Relaxed structures from a DFT study of Si substituting for Ni at the Σ5 (210)[001] symmetric tilt grain boundary in CsCl-type NiAl

They can include metastable forms and reference structures, such as a clean host or a free molecule. Learned potentials proposed many of the starting structures, and made any amorphous part.

A periodic cell (Al88Ni87Si), relaxed in r2SCAN with the first 24 atoms held:
176
Lattice="5.7275 6.4036 0 -5.7275 6.4036 0 0 0 28.8485" pbc="T T T"
Al -2.148 4.396 0.746
Al 0.716 4.396 0.746
Al 3.58 4.396 0.746
Al 0.716 10.8 0.746
Ni -3.58 6.177 1.605
Ni -0.716 6.177 1.605
Ni 2.148 6.177 1.605
Ni 5.012 6.177 1.605
Al 0.716 1.721 1.888
Al -2.148 8.125 1.888
Al 0.716 8.125 1.888
Al 3.58 8.125 1.888
Ni -2.148 4.043 27.233
Ni 0.716 4.044 27.233
Ni 3.58 4.043 27.233
Ni 0.716 10.447 27.233
Al -0.716 2.226 28.099
Al -3.58 8.63 28.099
Al -0.716 8.63 28.099
Al 2.148 8.63 28.099
Ni -5.012 6.721 28.502
Ni -2.148 6.721 28.502
Ni 0.716 6.721 28.502
Ni 3.58 6.721 28.502
Ni -0.715 3.613 2.634
Ni 2.147 3.614 2.635
Ni -0.716 10.018 2.635
Ni 2.15 10.017 2.635
Al -2.146 5.536 3.385
Al 0.714 5.537 3.385
Al 3.579 5.536 3.385
Al 0.718 11.939 3.386
Ni -0.715 1.108 3.92
Ni -3.582 7.514 3.921
Ni -0.718 7.519 3.927
Ni 2.148 7.514 3.92
Al -2.144 2.984 4.57
Al 0.714 2.985 4.571
Al -2.153 9.392 4.569
Al 0.717 9.391 4.569
Ni -3.574 4.878 5.259
Ni -0.716 4.879 5.262
Ni 2.141 4.884 5.259
Ni -0.717 11.287 5.259
Al -5.011 6.817 5.868
Al -2.15 6.817 5.867
Al 0.713 6.82 5.864
Al 3.58 6.82 5.865
Ni -0.714 2.319 6.475
Ni -3.585 8.724 6.474
Ni -0.723 8.729 6.467
Ni 2.152 8.726 6.468
Al -2.147 4.246 7.169
Al 0.716 4.247 7.17
Al 3.569 4.254 7.157
Al 0.719 10.657 7.156
Ni -3.577 6.177 7.807
Ni -0.718 6.174 7.802
Ni 2.141 6.189 7.798
Ni 5.009 6.18 7.805
Al 0.718 1.702 8.42
Al -2.148 8.103 8.409
Al 0.703 8.112 8.393
Al 3.579 8.111 8.416
Ni -0.724 10.023 9.034
Ni -0.713 3.631 9.092
Ni 2.155 3.633 9.094
Ni 2.134 10.046 9.09
Al -2.143 5.538 9.736
Al 0.716 5.537 9.734
Al 3.579 5.534 9.724
Al 0.703 11.939 9.737
Ni -0.711 1.057 10.342
Ni -3.549 7.47 10.336
Ni 2.088 7.503 10.296
Ni -0.708 7.475 10.35
Al -2.144 2.985 10.973
Al 0.705 2.969 10.983
Al -2.134 9.393 10.972
Al 0.692 9.42 10.964
Ni 2.147 4.843 11.687
Ni -3.575 4.868 11.69
Ni -0.705 4.869 11.683
Ni -0.743 11.315 11.79
Al 3.482 6.846 12.121
Al -4.959 6.805 12.221
Al -2.121 6.814 12.285
Al 0.72 6.805 12.302
Ni -3.592 8.692 12.81
Ni -0.69 8.746 12.823
Ni 2.128 8.741 12.802
Ni -0.738 2.227 12.862
Al 3.532 4.051 13.675
Al -2.136 4.152 13.661
Al 0.722 4.161 13.662
Al 0.742 10.573 13.692
Ni 2.267 6.068 14.049
Ni -3.547 6.081 14.067
Ni -0.708 6.067 14.084
Si 4.844 6.308 14.147
Al -3.612 8.37 15.183
Al -0.707 8.389 15.186
Al 2.171 8.398 15.171
Al -0.715 2.191 15.271
Ni -5.16 6.549 15.93
Ni -2.154 6.627 16.033
Ni 0.774 6.618 16.013
Ni 3.638 6.606 16.047
Al -3.584 4.684 16.314
Al 2.154 4.662 16.321
Al -0.709 4.721 16.351
Al -0.735 10.989 16.428
Ni -2.167 2.799 17.098
Ni 0.728 2.79 17.099
Ni -2.179 9.141 17.077
Ni 0.741 9.158 17.079
Al -0.708 0.866 17.84
Al -3.615 7.232 17.787
Al -0.704 7.247 17.805
Al 2.155 7.256 17.831
Ni 0.71 11.68 18.342
Ni -2.157 5.289 18.357
Ni 0.728 5.287 18.362
Ni 3.574 5.285 18.358
Al -0.717 3.415 19.021
Al 2.154 3.401 19.021
Al -0.721 9.791 19.016
Al 2.14 9.811 19.025
Ni 0.721 1.51 19.689
Ni -2.155 7.893 19.682
Ni 0.711 7.903 19.7
Ni 3.58 7.918 19.703
Al -3.587 5.965 20.301
Al -0.717 5.964 20.302
Al 2.151 5.969 20.311
Al 5.012 5.968 20.303
Ni -2.152 4.063 20.924
Ni 0.722 4.062 20.924
Ni 3.584 4.061 20.921
Ni 0.707 10.46 20.925
Al -0.713 2.13 21.604
Al -3.577 8.528 21.601
Al -0.722 8.526 21.602
Al 2.145 8.531 21.606
Ni -5.013 6.592 22.238
Ni -2.151 6.588 22.238
Ni 0.713 6.591 22.24
Ni 3.583 6.597 22.242
Al -3.583 4.671 22.865
Al -0.716 4.671 22.864
Al 2.151 4.674 22.865
Al -0.717 11.076 22.866
Ni -2.148 2.736 23.52
Ni 0.719 2.737 23.52
Ni -2.149 9.137 23.521
Ni 0.713 9.137 23.523
Al -0.714 0.834 24.167
Al -3.58 7.235 24.165
Al -0.718 7.234 24.165
Al 2.148 7.236 24.166
Ni -2.148 5.321 24.8
Ni 0.716 5.324 24.799
Ni 3.58 5.324 24.801
Ni 0.716 11.726 24.801
Al -0.715 3.393 25.397
Al 2.148 3.394 25.398
Al -0.717 9.797 25.398
Al 2.148 9.796 25.398
Ni 0.717 1.506 26.108
Ni -2.148 7.909 26.107
Ni 0.715 7.91 26.106
Ni 3.581 7.909 26.107
Al -3.58 5.967 26.73
Al -0.716 5.967 26.73
Al 2.148 5.967 26.73
Al 5.012 5.967 26.731

A periodic cell (Al88Ni87Si), relaxed in r2SCAN with the first 24 atoms held:
176
Lattice="5.7275 6.4036 0 -5.7275 6.4036 0 0 0 28.8485" pbc="T T T"
Al -2.148 4.396 0.746
Al 0.716 4.396 0.746
Al 3.58 4.396 0.746
Al 0.716 10.8 0.746
Ni -3.58 6.177 1.605
Ni -0.716 6.177 1.605
Ni 2.148 6.177 1.605
Ni 5.012 6.177 1.605
Al 0.716 1.721 1.888
Al -2.148 8.125 1.888
Al 0.716 8.125 1.888
Al 3.58 8.125 1.888
Ni -2.148 4.043 27.233
Ni 0.716 4.044 27.233
Ni 3.58 4.043 27.233
Ni 0.716 10.447 27.233
Al -0.716 2.226 28.099
Al -3.58 8.63 28.099
Al -0.716 8.63 28.099
Al 2.148 8.63 28.099
Ni -5.012 6.721 28.502
Ni -2.148 6.721 28.502
Ni 0.716 6.721 28.502
Ni 3.58 6.721 28.502
Ni -0.715 3.614 2.638
Ni 2.148 3.614 2.638
Ni -0.716 10.017 2.637
Ni 2.148 10.018 2.637
Al -2.148 5.539 3.387
Al 0.717 5.539 3.387
Al 3.58 5.538 3.388
Al 0.715 11.942 3.387
Ni -0.717 1.115 3.924
Ni -3.58 7.518 3.922
Ni -0.717 7.518 3.922
Ni 2.147 7.518 3.924
Al -2.149 2.991 4.577
Al 0.716 2.99 4.578
Al -2.148 9.394 4.578
Al 0.715 9.394 4.577
Ni -3.581 4.889 5.261
Ni -0.716 4.889 5.261
Ni 2.147 4.887 5.263
Ni -0.717 11.291 5.263
Al -5.012 6.828 5.871
Al -2.149 6.83 5.87
Al 0.714 6.829 5.871
Al 3.578 6.827 5.872
Ni -0.718 2.328 6.484
Ni -3.581 8.734 6.486
Ni -0.717 8.735 6.486
Ni 2.147 8.732 6.484
Al -2.15 4.265 7.165
Al 0.712 4.264 7.169
Al 3.578 4.263 7.171
Al 0.716 10.668 7.169
Ni -3.58 6.203 7.809
Ni -0.72 6.202 7.809
Ni 2.144 6.199 7.81
Ni 5.011 6.199 7.81
Al 0.712 1.717 8.43
Al -2.15 8.124 8.432
Al 0.714 8.121 8.43
Al 3.577 8.116 8.433
Ni -0.727 3.65 9.079
Ni 2.138 3.658 9.086
Ni -0.713 10.061 9.086
Ni 2.153 10.053 9.078
Al -2.151 5.56 9.738
Al 0.704 5.558 9.739
Al 3.577 5.558 9.736
Al 0.721 11.961 9.739
Ni -0.715 1.063 10.374
Ni -3.588 7.477 10.369
Ni -0.716 7.476 10.369
Ni 2.139 7.466 10.374
Al -2.152 2.992 10.967
Al 0.701 3.003 10.96
Al -2.152 9.409 10.957
Al 0.722 9.407 10.959
Ni -3.568 4.894 11.698
Ni -0.737 4.894 11.698
Ni 2.137 4.891 11.675
Ni -0.712 11.295 11.675
Al -5.003 6.822 12.324
Al -2.152 6.846 12.297
Al 0.699 6.821 12.324
Al 3.576 6.819 12.308
Ni -0.715 2.332 12.8
Ni 2.136 8.736 12.8
Ni -3.591 8.761 12.783
Ni -0.713 8.761 12.782
Al 0.696 4.181 13.645
Al 0.727 10.584 13.645
Al -2.152 4.112 13.67
Al 3.576 4.153 13.662
Ni -3.514 6.077 14.149
Ni -0.79 6.076 14.149
Ni 2.145 6.051 14.08
Ni 5.008 6.052 14.08
Al -3.711 8.473 15.116
Al -0.592 8.473 15.115
Al -0.75 1.957 15.162
Al 2.175 8.361 15.162
Si -2.152 6.598 15.895
Ni -5.037 6.601 16.045
Ni 0.735 6.602 16.043
Ni 3.576 6.587 16.046
Al -3.685 4.569 16.298
Al -0.618 4.57 16.298
Al 2.172 4.639 16.335
Al -0.747 11.042 16.334
Ni -2.152 2.773 17.041
Ni -2.152 9.014 16.979
Ni 0.727 2.721 17.08
Ni 0.696 9.124 17.079
Al -0.736 0.843 17.831
Al 2.161 7.246 17.831
Al -3.659 7.246 17.876
Al -0.644 7.245 17.876
Ni -2.152 5.33 18.112
Ni 0.732 5.249 18.336
Ni 0.694 11.652 18.336
Ni 3.577 5.273 18.367
Al -0.742 3.421 18.994
Al 2.156 3.382 18.996
Al -0.731 9.786 18.996
Al 2.168 9.824 18.994
Ni 0.68 1.522 19.723
Ni -2.15 7.89 19.676
Ni 0.747 7.925 19.723
Ni 3.577 7.926 19.713
Al -3.571 5.944 20.277
Al -0.729 5.945 20.278
Al 2.143 5.956 20.3
Al 5.012 5.956 20.3
Ni 3.578 4.049 20.902
Ni 0.7 4.052 20.904
Ni 0.729 10.456 20.904
Ni -2.15 4.032 20.957
Al -0.72 2.119 21.622
Al -3.578 8.521 21.595
Al -0.722 8.521 21.595
Al 2.148 8.522 21.622
Ni -5.009 6.582 22.231
Ni -2.15 6.57 22.219
Ni 0.71 6.582 22.231
Ni 3.578 6.575 22.238
Al -3.586 4.664 22.866
Al -0.712 4.665 22.866
Al 2.145 4.662 22.854
Al -0.716 11.064 22.853
Ni -2.149 2.726 23.537
Ni 0.723 2.728 23.522
Ni -2.149 9.133 23.514
Ni 0.706 9.132 23.522
Al -0.712 0.823 24.163
Al -3.576 7.228 24.16
Al -0.721 7.228 24.159
Al 2.143 7.227 24.163
Ni -2.148 5.316 24.796
Ni 0.718 5.318 24.797
Ni 3.579 5.319 24.793
Ni 0.713 11.721 24.797
Al -0.711 3.39 25.4
Al 2.15 3.39 25.396
Al -0.72 9.793 25.396
Al 2.142 9.794 25.4
Ni 0.72 1.502 26.105
Ni -2.148 7.905 26.107
Ni 0.711 7.906 26.105
Ni 3.58 7.91 26.097
Al -3.58 5.965 26.728
Al -0.716 5.965 26.728
Al 2.148 5.967 26.728
Al 5.011 5.966 26.728

A periodic cell (Al88Ni87Si), relaxed in r2SCAN with the first 24 atoms held:
176
Lattice="5.7275 6.4036 0 -5.7275 6.4036 0 0 0 28.8485" pbc="T T T"
Al -2.148 4.396 0.746
Al 0.716 4.396 0.746
Al 3.58 4.396 0.746
Al 0.716 10.8 0.746
Ni -3.58 6.177 1.605
Ni -0.716 6.177 1.605
Ni 2.148 6.177 1.605
Ni 5.012 6.177 1.605
Al 0.716 1.721 1.888
Al -2.148 8.125 1.888
Al 0.716 8.125 1.888
Al 3.58 8.125 1.888
Ni -2.148 4.043 27.233
Ni 0.716 4.044 27.233
Ni 3.58 4.043 27.233
Ni 0.716 10.447 27.233
Al -0.716 2.226 28.099
Al -3.58 8.63 28.099
Al -0.716 8.63 28.099
Al 2.148 8.63 28.099
Ni -5.012 6.721 28.502
Ni -2.148 6.721 28.502
Ni 0.716 6.721 28.502
Ni 3.58 6.721 28.502
Ni -0.715 3.614 2.634
Ni 2.145 3.615 2.636
Ni -0.715 10.018 2.635
Ni 2.151 10.018 2.636
Al -2.144 5.542 3.386
Al 0.712 5.542 3.386
Al 3.577 5.54 3.382
Al 0.718 11.944 3.382
Ni -0.717 1.111 3.918
Ni -3.581 7.518 3.925
Ni -0.717 7.53 3.943
Ni 2.148 7.517 3.926
Al -2.144 2.99 4.574
Al 0.711 2.989 4.574
Al -2.155 9.398 4.57
Al 0.721 9.398 4.57
Ni -0.717 11.301 5.246
Ni -3.572 4.891 5.253
Ni -0.717 4.887 5.265
Ni 2.138 4.891 5.252
Al -5.016 6.829 5.868
Al -2.151 6.823 5.875
Al 0.715 6.823 5.876
Al 3.581 6.829 5.868
Ni -0.718 2.326 6.483
Ni -3.592 8.732 6.479
Ni -0.718 8.735 6.474
Ni 2.157 8.731 6.478
Al 3.567 4.268 7.134
Al 0.723 10.671 7.135
Al -2.148 4.262 7.171
Al 0.712 4.262 7.171
Ni -3.597 6.194 7.806
Ni -0.719 6.17 7.822
Ni 2.16 6.194 7.807
Ni 5.009 6.195 7.821
Al 0.712 1.733 8.43
Al -2.163 8.092 8.412
Al 0.725 8.091 8.412
Al 3.579 8.136 8.43
Ni -0.72 9.991 8.94
Ni -0.718 3.678 9.115
Ni 2.177 3.667 9.068
Ni 2.113 10.07 9.068
Al 3.615 5.56 9.746
Al 0.675 11.964 9.746
Al -2.181 5.562 9.753
Al 0.743 5.562 9.753
Ni -0.72 1.168 10.357
Ni -3.617 7.464 10.376
Ni -0.719 7.46 10.359
Ni 2.178 7.464 10.377
Al -2.153 9.37 10.897
Al 0.714 9.369 10.897
Al -2.188 3.049 10.977
Al 0.749 3.049 10.977
Ni -3.694 4.907 11.726
Ni -0.72 4.92 11.672
Ni 2.254 4.907 11.726
Si -0.718 11.244 11.97
Al -2.137 6.862 12.313
Al 0.697 6.862 12.312
Al -4.971 6.961 12.357
Al 3.531 6.959 12.358
Ni -0.721 2.41 12.783
Ni -3.508 8.822 12.822
Ni 2.068 8.822 12.822
Ni -0.72 8.925 12.799
Al -2.148 4.173 13.668
Al 0.708 4.173 13.667
Al 3.49 4.12 13.993
Ni 5.01 6.009 14.008
Al 0.798 10.521 13.994
Ni -3.544 6.08 14.089
Ni -0.72 6.056 14.079
Ni 2.103 6.08 14.089
Al -0.72 1.955 15.146
Al -3.611 8.348 15.184
Al -0.72 8.349 15.157
Al 2.17 8.348 15.184
Ni 3.601 6.55 16.012
Ni -5.039 6.551 16.013
Ni -2.134 6.587 16.047
Ni 0.696 6.586 16.047
Al -0.72 4.633 16.329
Al -3.544 4.651 16.385
Al 2.105 4.651 16.386
Al -0.719 11.037 16.406
Ni -2.17 9.155 17.046
Ni 0.73 9.155 17.046
Ni -2.131 2.728 17.07
Ni 0.689 2.728 17.07
Al -0.72 0.81 17.818
Al -3.59 7.224 17.81
Al -0.719 7.246 17.827
Al 2.151 7.223 17.81
Ni -2.135 5.264 18.377
Ni 0.697 5.264 18.377
Ni 3.566 5.254 18.376
Ni 0.724 11.658 18.376
Al -0.719 3.371 19.016
Al 2.137 3.372 19.007
Al -0.719 9.776 19.006
Al 2.153 9.776 19.007
Ni 0.714 1.473 19.692
Ni -2.155 7.886 19.698
Ni 0.717 7.886 19.698
Ni 3.575 7.876 19.692
Al -3.579 5.945 20.312
Al -0.718 5.95 20.317
Al 2.142 5.945 20.312
Al 5.009 5.941 20.311
Ni -2.149 4.038 20.919
Ni 0.713 4.038 20.919
Ni 3.576 4.035 20.914
Ni 0.716 10.439 20.914
Al -0.718 2.107 21.602
Al -3.584 8.512 21.604
Al -0.718 8.513 21.603
Al 2.148 8.512 21.604
Ni -5.014 6.576 22.243
Ni -2.15 6.578 22.248
Ni 0.715 6.578 22.248
Ni 3.578 6.576 22.243
Al -3.581 4.657 22.862
Al -0.717 4.658 22.864
Al 2.147 4.657 22.862
Al -0.717 11.06 22.86
Ni -2.148 2.725 23.52
Ni 0.714 2.725 23.52
Ni -2.149 9.128 23.52
Ni 0.715 9.128 23.52
Al -0.717 0.823 24.167
Al -3.582 7.227 24.168
Al -0.716 7.227 24.169
Al 2.149 7.227 24.168
Ni -2.149 5.315 24.798
Ni 0.716 5.315 24.799
Ni 3.58 5.314 24.797
Ni 0.714 11.717 24.797
Al -0.716 3.388 25.398
Al 2.147 3.387 25.397
Al -0.716 9.79 25.397
Al 2.148 9.791 25.397
Ni 0.715 1.502 26.108
Ni -2.149 7.905 26.108
Ni 0.716 7.905 26.109
Ni 3.58 7.906 26.108
Al -3.58 5.964 26.73
Al -0.716 5.964 26.73
Al 2.148 5.964 26.73
Al 5.012 5.964 26.729

A periodic cell (Al88Ni87Si), relaxed in r2SCAN with the first 24 atoms held:
176
Lattice="5.7275 6.4036 0 -5.7275 6.4036 0 0 0 28.8485" pbc="T T T"
Al -2.148 4.396 0.746
Al 0.716 4.396 0.746
Al 3.58 4.396 0.746
Al 0.716 10.8 0.746
Ni -3.58 6.177 1.605
Ni -0.716 6.177 1.605
Ni 2.148 6.177 1.605
Ni 5.012 6.177 1.605
Al 0.716 1.721 1.888
Al -2.148 8.125 1.888
Al 0.716 8.125 1.888
Al 3.58 8.125 1.888
Ni -2.148 4.043 27.233
Ni 0.716 4.044 27.233
Ni 3.58 4.043 27.233
Ni 0.716 10.447 27.233
Al -0.716 2.226 28.099
Al -3.58 8.63 28.099
Al -0.716 8.63 28.099
Al 2.148 8.63 28.099
Ni -5.012 6.721 28.502
Ni -2.148 6.721 28.502
Ni 0.716 6.721 28.502
Ni 3.58 6.721 28.502
Ni -0.714 3.613 2.637
Ni 2.147 3.61 2.633
Ni -0.717 10.014 2.632
Ni 2.15 10.014 2.633
Al -2.147 5.53 3.383
Al 0.718 5.531 3.383
Al 3.578 5.53 3.381
Al 0.716 11.933 3.38
Ni -0.716 1.105 3.918
Ni -3.584 7.506 3.918
Ni -0.717 7.508 3.92
Ni 2.151 7.511 3.919
Al -2.144 2.979 4.567
Al 0.716 2.977 4.569
Al -2.151 9.379 4.566
Al 0.714 9.381 4.563
Ni -0.72 11.271 5.245
Ni -3.586 4.868 5.252
Ni -0.711 4.877 5.262
Ni 2.151 4.869 5.258
Al -5.016 6.804 5.86
Al -2.154 6.806 5.855
Al 0.721 6.809 5.854
Al 3.582 6.807 5.859
Ni -0.713 2.303 6.472
Ni -3.583 8.705 6.471
Ni -0.721 8.707 6.466
Ni 2.148 8.715 6.461
Al -2.147 4.232 7.145
Al 0.705 10.638 7.15
Al 0.721 4.224 7.159
Al 3.58 4.23 7.155
Ni -0.714 6.147 7.761
Ni -3.589 6.161 7.79
Ni 2.154 6.16 7.787
Ni 5.006 6.161 7.797
Al 0.712 1.681 8.415
Al -2.149 8.073 8.408
Al 0.714 8.078 8.392
Al 3.579 8.087 8.405
Ni 2.152 10.027 9.033
Ni -0.725 3.604 9.075
Ni 2.157 3.601 9.074
Ni -0.728 10.007 9.069
Al -2.16 5.516 9.705
Al 0.725 5.498 9.697
Al 3.589 5.519 9.73
Al 0.699 11.935 9.725
Ni -0.701 7.41 10.306
Ni 2.149 7.445 10.317
Ni -3.591 7.45 10.349
Ni -0.73 1.067 10.354
Al 0.726 9.38 10.883
Al -2.184 2.976 10.967
Al 0.709 2.973 10.964
Al -2.126 9.336 10.968
Ni 2.22 4.792 11.675
Ni -3.636 4.854 11.672
Ni -0.738 4.854 11.653
Ni -0.712 11.243 11.71
Al 0.808 6.658 12.179
Al -2.198 6.752 12.21
Al -5.04 6.818 12.301
Al 3.565 6.824 12.281
Ni -0.749 2.352 12.806
Ni -3.6 8.725 12.814
Ni 2.02 8.738 12.805
Si -0.55 8.601 12.962
Al -2.149 4.203 13.658
Al 0.693 4.184 13.662
Al 3.545 4.175 13.704
Al 0.773 10.689 13.748
Ni -0.694 6.221 14.015
Ni 2.128 6.099 14.084
Ni 4.961 6.087 14.079
Ni -3.528 6.162 14.074
Al -0.722 2.014 15.168
Al -3.586 8.428 15.19
Al 2.139 8.428 15.183
Al -0.737 8.457 15.375
Ni -5.019 6.626 16.021
Ni 3.564 6.645 16.042
Ni -2.135 6.635 16.051
Ni 0.706 6.643 16.05
Al -3.566 4.701 16.331
Al -0.717 4.696 16.314
Al 2.128 4.7 16.328
Al -0.729 11.104 16.342
Ni -2.14 2.798 17.071
Ni 0.698 2.797 17.068
Ni -2.199 9.22 17.12
Ni 0.75 9.222 17.113
Al -0.718 0.864 17.818
Al -3.593 7.269 17.82
Al 2.146 7.276 17.831
Al -0.719 7.277 17.855
Ni -2.142 5.3 18.36
Ni 0.705 5.301 18.362
Ni 3.566 5.292 18.361
Ni 0.717 11.694 18.358
Al -0.719 3.417 19.017
Al 2.123 3.421 19.031
Al -0.721 9.825 19.026
Al 2.162 9.826 19.029
Ni 0.705 1.511 19.699
Ni -2.164 7.93 19.703
Ni 0.721 7.932 19.707
Ni 3.583 7.916 19.702
Al -3.582 5.979 20.307
Al -0.719 5.986 20.313
Al 2.142 5.981 20.31
Al 5.008 5.974 20.306
Ni -2.143 4.078 20.929
Ni 0.705 4.078 20.931
Ni 3.571 4.074 20.928
Ni 0.718 10.476 20.928
Al -0.718 2.137 21.609
Al -3.589 8.542 21.609
Al -0.72 8.544 21.607
Al 2.151 8.542 21.61
Ni -5.015 6.598 22.242
Ni -2.152 6.606 22.243
Ni 0.714 6.606 22.245
Ni 3.579 6.6 22.243
Al -3.58 4.682 22.869
Al -0.718 4.685 22.871
Al 2.144 4.683 22.869
Al -0.718 11.084 22.867
Ni -2.148 2.744 23.525
Ni 0.713 2.744 23.526
Ni -2.151 9.147 23.522
Ni 0.715 9.147 23.523
Al -0.717 0.838 24.169
Al -3.583 7.243 24.169
Al -0.718 7.244 24.169
Al 2.148 7.243 24.169
Ni -2.149 5.33 24.804
Ni 0.715 5.331 24.804
Ni 3.579 5.328 24.803
Ni 0.714 11.732 24.802
Al -0.717 3.399 25.4
Al 2.147 3.398 25.399
Al -0.717 9.801 25.398
Al 2.147 9.802 25.399
Ni 0.715 1.509 26.109
Ni -2.149 7.912 26.109
Ni 0.716 7.912 26.109
Ni 3.58 7.913 26.109
Al -3.581 5.969 26.732
Al -0.716 5.969 26.733
Al 2.148 5.969 26.732
Al 5.011 5.968 26.732

A periodic cell (Al88Ni87Si), relaxed in r2SCAN with the first 24 atoms held:
176
Lattice="5.7275 6.4036 0 -5.7275 6.4036 0 0 0 28.8485" pbc="T T T"
Al -2.148 4.396 0.746
Al 0.716 4.396 0.746
Al 3.58 4.396 0.746
Al 0.716 10.8 0.746
Ni -3.58 6.177 1.605
Ni -0.716 6.177 1.605
Ni 2.148 6.177 1.605
Ni 5.012 6.177 1.605
Al 0.716 1.721 1.888
Al -2.148 8.125 1.888
Al 0.716 8.125 1.888
Al 3.58 8.125 1.888
Ni -2.148 4.043 27.233
Ni 0.716 4.044 27.233
Ni 3.58 4.043 27.233
Ni 0.716 10.447 27.233
Al -0.716 2.226 28.099
Al -3.58 8.63 28.099
Al -0.716 8.63 28.099
Al 2.148 8.63 28.099
Ni -5.012 6.721 28.502
Ni -2.148 6.721 28.502
Ni 0.716 6.721 28.502
Ni 3.58 6.721 28.502
Ni -0.716 3.616 2.635
Ni 2.147 3.615 2.636
Ni -0.715 10.019 2.636
Ni 2.149 10.019 2.634
Al -2.148 5.543 3.384
Al 0.716 5.542 3.385
Al 3.58 5.54 3.385
Al 0.716 11.945 3.385
Ni -0.718 1.118 3.919
Ni -3.581 7.524 3.919
Ni -0.715 7.523 3.919
Ni 2.149 7.522 3.919
Al -2.149 2.996 4.573
Al 0.712 2.996 4.573
Al -2.148 9.399 4.574
Al 0.718 9.399 4.573
Ni -3.578 4.896 5.256
Ni -0.72 4.896 5.256
Ni 2.144 4.892 5.257
Ni -0.714 11.296 5.257
Al -5.013 6.837 5.864
Al -2.149 6.841 5.862
Al 0.715 6.837 5.864
Al 3.578 6.833 5.866
Ni -0.722 2.335 6.48
Ni -3.586 8.746 6.478
Ni -0.713 8.745 6.478
Ni 2.151 8.739 6.48
Al -2.15 4.274 7.161
Al 0.704 4.274 7.16
Al 3.578 4.275 7.159
Al 0.724 10.678 7.16
Ni -3.578 6.219 7.798
Ni -0.723 6.218 7.798
Ni 2.14 6.208 7.8
Ni 5.014 6.208 7.801
Al 0.709 1.729 8.423
Al -2.151 8.141 8.414
Al 0.718 8.132 8.423
Al 3.577 8.123 8.433
Ni -0.735 3.662 9.079
Ni 2.13 3.676 9.062
Ni -0.704 10.079 9.063
Ni 2.159 10.065 9.08
Al -2.152 5.573 9.727
Al 0.697 5.573 9.726
Al 3.576 5.576 9.721
Al 0.728 11.976 9.726
Ni -0.707 1.067 10.377
Ni -3.576 7.498 10.351
Ni -0.728 7.498 10.352
Ni 2.132 7.47 10.377
Al 0.699 3.018 10.942
Al -2.152 9.447 10.912
Al 0.724 9.421 10.943
Al -2.152 2.987 10.975
Ni -3.562 4.892 11.675
Ni -0.742 4.892 11.675
Ni 2.129 4.921 11.657
Ni -0.705 11.324 11.658
Al -4.976 6.839 12.309
Al 0.672 6.839 12.309
Al 3.576 6.841 12.305
Al -2.153 6.851 12.295
Ni -3.563 8.807 12.727
Ni -0.743 8.807 12.729
Ni -0.689 2.338 12.812
Ni 2.112 8.741 12.812
Al 0.711 4.183 13.637
Al 3.575 4.206 13.642
Al 0.713 10.587 13.637
Al -2.152 4.114 13.661
Ni -3.533 6.032 14.097
Ni -0.769 6.032 14.097
Ni 2.122 6.099 14.069
Ni 5.03 6.099 14.07
Al -3.706 8.36 15.004
Al -0.596 8.36 15.006
Al -0.746 2.005 15.19
Al 2.171 8.409 15.19
Ni -4.997 6.641 16.034
Ni 0.696 6.641 16.034
Ni 3.574 6.609 16.039
Ni -2.151 6.789 16.07
Al -3.563 4.692 16.322
Al -0.738 4.691 16.321
Al 2.099 4.714 16.259
Al -0.675 11.119 16.26
Si -2.152 9.097 16.923
Ni 0.771 2.763 17.044
Ni 0.653 9.167 17.045
Ni -2.152 2.782 17.078
Al -0.721 0.843 17.823
Al 2.147 7.248 17.823
Al -3.636 7.163 17.887
Al -0.665 7.164 17.886
Ni 0.765 5.22 18.337
Ni 3.577 5.253 18.344
Ni 0.662 11.624 18.338
Ni -2.15 5.261 18.351
Al -0.705 3.384 19.006
Al 2.132 9.788 19.006
Al 2.146 3.359 19.053
Al -0.719 9.762 19.053
Ni 0.716 1.48 19.72
Ni 0.711 7.884 19.719
Ni 3.578 7.905 19.697
Ni -2.15 7.828 19.77
Al -3.591 5.913 20.323
Al -0.708 5.913 20.323
Al 2.15 5.937 20.302
Al 5.005 5.937 20.302
Ni -2.149 4.012 20.924
Ni 0.714 4.023 20.942
Ni 3.578 4.022 20.919
Ni 0.715 10.428 20.943
Al -0.72 2.094 21.616
Al -3.583 8.494 21.629
Al -0.716 8.494 21.63
Al 2.148 8.498 21.616
Ni 3.578 6.555 22.238
Ni -5.018 6.556 22.252
Ni -2.149 6.551 22.267
Ni 0.72 6.556 22.252
Al -3.582 4.64 22.873
Al -0.716 4.64 22.873
Al 2.15 4.643 22.872
Al -0.721 11.046 22.872
Ni -2.149 2.707 23.531
Ni 0.712 2.711 23.535
Ni -2.149 9.114 23.537
Ni 0.718 9.115 23.535
Al -0.72 0.809 24.171
Al -3.585 7.216 24.177
Al -0.712 7.217 24.177
Al 2.15 7.213 24.171
Ni -2.149 5.314 24.793
Ni 0.718 5.306 24.802
Ni 3.579 5.305 24.806
Ni 0.712 11.71 24.802
Al -0.718 3.383 25.403
Al 2.146 3.381 25.405
Al -0.716 9.785 25.405
Al 2.149 9.786 25.403
Ni 0.713 1.498 26.109
Ni -2.148 7.901 26.109
Ni 0.718 7.902 26.109
Ni 3.579 7.901 26.11
Al -3.58 5.962 26.732
Al -0.716 5.962 26.732
Al 2.148 5.962 26.734
Al 5.011 5.961 26.734
